Relaxed point defects in Sc2RuAlFe2 (Cmcm)

Each is one defect in a periodic cell, named by the atoms that it adds and removes. Nearby atoms may have rearranged, and its site needn't be the most stable one. Unless it was free, the lattice is the bulk crystal's, which may come from another functional.

One Sc vacancy (Al8Fe16Ru8Sc15, net moment 0.1 μB), relaxed in r2SCAN:
47
Lattice="5.0663 0 8.3378 5.0663 0 -8.3378 -5.0663 8.9767 0" pbc="T T T"
Al 2.541 2.926 -6.264
Fe 3.731 0.627 -6.237
Fe 1.214 5.17 -6.238
Al 0 7.394 -6.231
Sc 5.066 2.984 -4.805
Sc 2.544 7.496 -4.685
Ru 5.066 0.004 -4.166
Ru 2.544 4.484 -4.177
Sc 2.54 1.474 -3.655
Sc 0 5.986 -3.618
Al 5.066 1.572 -2.078
Fe 1.231 3.788 -2.116
Fe 3.849 3.802 -2.099
Fe 6.283 3.802 -2.099
Al 2.525 6.053 -2.085
Fe -1.316 8.301 -2.067
Fe 1.316 8.301 -2.067
Fe 3.752 8.297 -2.096
Sc 2.416 1.538 -0.472
Sc 7.717 1.538 -0.472
Sc 5.066 5.972 -0.511
Sc 0 5.704 -0.422
Ru 5.066 0.005 -0.01
Ru 2.591 4.516 0.008
Ru 7.542 4.516 0.008
Ru 5.066 8.877 -0.013
Sc 5.066 2.996 0.503
Sc -2.518 7.497 0.497
Sc 2.518 7.497 0.497
Fe 1.336 0.627 2.101
Fe 3.761 0.696 2.065
Fe 6.372 0.696 2.065
Al 2.525 2.926 2.073
Fe -1.248 5.199 2.104
Fe 1.248 5.199 2.104
Fe 3.852 5.17 2.1
Al 0 7.41 2.063
Sc 5.066 3.026 3.658
Sc 2.522 7.496 3.653
Ru 2.523 4.484 4.161
Ru 0 8.97 4.151
Sc 2.526 1.474 4.683
Sc 0 5.94 4.665
Al 5.066 1.558 6.239
Fe 3.835 3.788 6.222
Fe 1.314 8.297 6.242
Al 2.542 6.053 6.252

One Fe vacancy (Al8Fe15Ru8Sc16, net moment 2.3 μB), relaxed in r2SCAN:
47
Lattice="5.0663 0 8.3378 5.0663 0 -8.3378 -5.0663 8.9767 0" pbc="T T T"
Fe 3.82 0.694 -6.253
Al 2.54 2.941 -6.253
Fe 1.241 5.208 -6.253
Al 0.026 7.442 -6.253
Sc 2.534 7.496 -4.651
Sc 5.037 3.046 -4.649
Ru 2.532 4.499 -4.161
Ru -0.023 8.973 -4.176
Sc 2.533 1.472 -3.662
Sc 0.004 5.958 -3.671
Al 5.066 1.559 -2.074
Fe 1.216 3.791 -2.093
Fe 3.832 3.788 -2.073
Fe 6.282 3.791 -2.076
Al 2.531 6.045 -2.069
Fe -1.297 8.289 -2.113
Fe 1.314 8.289 -2.079
Fe 3.77 8.289 -2.056
Sc 2.524 1.496 -0.547
Sc 7.599 1.472 -0.507
Sc -0.008 5.969 -0.521
Sc 5.071 5.958 -0.498
Ru 5.05 0 0.017
Ru -2.534 4.499 -0.008
Ru 2.521 4.488 0.02
Ru 5.044 8.973 0.007
Sc -0.03 3.046 0.48
Sc 5.062 3.013 0.515
Sc -2.533 7.496 0.482
Sc 2.539 7.508 0.512
Fe 3.819 0.72 2.084
Fe 6.413 0.699 2.084
Al 2.551 2.911 2.084
Fe -1.247 5.2 2.084
Fe 1.194 5.151 2.084
Fe 3.855 5.172 2.084
Al -0.007 7.408 2.084
Sc 5.062 3.013 3.654
Sc 2.539 7.508 3.657
Ru 2.521 4.488 4.149
Ru 5.05 0 4.152
Sc 2.524 1.496 4.716
Sc -0.008 5.969 4.69
Al 5.066 1.559 6.243
Fe 3.832 3.788 6.242
Al 2.531 6.045 6.238
Fe 1.314 8.289 6.248

One Ru vacancy (Al8Fe16Ru7Sc16), relaxed in r2SCAN:
47
Lattice="5.0663 0 8.3378 5.0663 0 -8.3378 -5.0663 8.9767 0" pbc="T T T"
Al 2.541 2.935 -6.255
Fe 1.222 5.209 -6.26
Fe 3.795 0.715 -6.236
Al 0 7.448 -6.238
Sc 5.066 3.017 -4.692
Sc 2.528 7.509 -4.681
Ru 2.535 4.489 -4.169
Ru 0 8.963 -4.149
Sc 2.528 1.468 -3.657
Sc 0 5.939 -3.655
Al 5.066 1.553 -2.084
Fe 1.222 3.768 -2.079
Fe 3.842 3.775 -2.093
Fe 6.291 3.775 -2.093
Al 2.542 6.042 -2.083
Fe -1.323 8.287 -2.058
Fe 1.323 8.287 -2.058
Fe 3.795 8.262 -2.102
Sc 2.543 1.494 -0.519
Sc 7.59 1.494 -0.519
Sc 5.066 5.883 -0.524
Sc 0 5.976 -0.523
Ru 5.066 0 0
Ru -2.533 4.489 0
Ru 2.533 4.489 0
Sc 5.066 3.001 0.522
Sc 0 3.095 0.522
Sc -2.523 7.482 0.519
Sc 2.523 7.482 0.519
Fe 1.271 0.715 2.102
Fe 3.743 0.69 2.057
Fe 6.39 0.69 2.057
Al 2.525 2.935 2.083
Fe -1.224 5.202 2.092
Fe 1.224 5.202 2.092
Fe 3.844 5.209 2.078
Al 0 7.424 2.084
Sc 5.066 3.038 3.654
Sc 2.539 7.509 3.657
Ru 5.066 0.014 4.148
Ru 2.531 4.489 4.168
Sc 2.539 1.468 4.68
Sc 0 5.96 4.69
Al 5.066 1.529 6.237
Fe 1.271 8.262 6.236
Fe 3.844 3.768 6.259
Al 2.525 6.042 6.254

One Al vacancy (Al7Fe16Ru8Sc16, net moment 1.1 μB), relaxed in r2SCAN:
47
Lattice="5.0663 0 8.3378 5.0663 0 -8.3378 -5.0663 8.9767 0" pbc="T T T"
Fe 3.735 0.674 -6.253
Al 2.526 2.912 -6.253
Fe 1.228 5.176 -6.253
Al 0 7.415 -6.253
Sc 5.066 3.027 -4.678
Sc 2.564 7.512 -4.682
Ru 2.552 4.497 -4.178
Ru 0 8.968 -4.174
Sc 2.531 1.454 -3.656
Sc 0 5.968 -3.661
Al 5.066 1.541 -2.081
Fe 1.221 3.785 -2.094
Fe 3.845 3.785 -2.075
Fe 6.287 3.785 -2.075
Al 2.533 6.041 -2.084
Fe -1.307 8.271 -2.086
Fe 1.307 8.271 -2.086
Fe 3.759 8.271 -2.083
Sc 2.535 1.454 -0.513
Sc 7.598 1.454 -0.513
Sc 0 5.965 -0.526
Sc 5.066 5.968 -0.508
Ru -2.514 4.497 0.01
Ru 2.514 4.497 0.01
Ru 0 8.969 0.026
Ru 5.066 8.968 0.005
Sc 0 3.027 0.509
Sc 5.066 3.012 0.514
Sc -2.502 7.512 0.513
Sc 2.502 7.512 0.513
Fe 1.332 0.674 2.084
Fe 3.784 0.657 2.084
Fe 6.349 0.657 2.084
Al 2.54 2.912 2.084
Fe -1.233 5.188 2.084
Fe 1.233 5.188 2.084
Fe 3.839 5.176 2.084
Sc 5.066 3.012 3.655
Sc 2.502 7.512 3.656
Ru 0 8.969 4.143
Ru 2.514 4.497 4.159
Sc 2.535 1.454 4.682
Sc 0 5.965 4.695
Fe 3.845 3.785 6.244
Al 5.066 1.541 6.25
Al 2.533 6.041 6.253
Fe 1.307 8.271 6.255
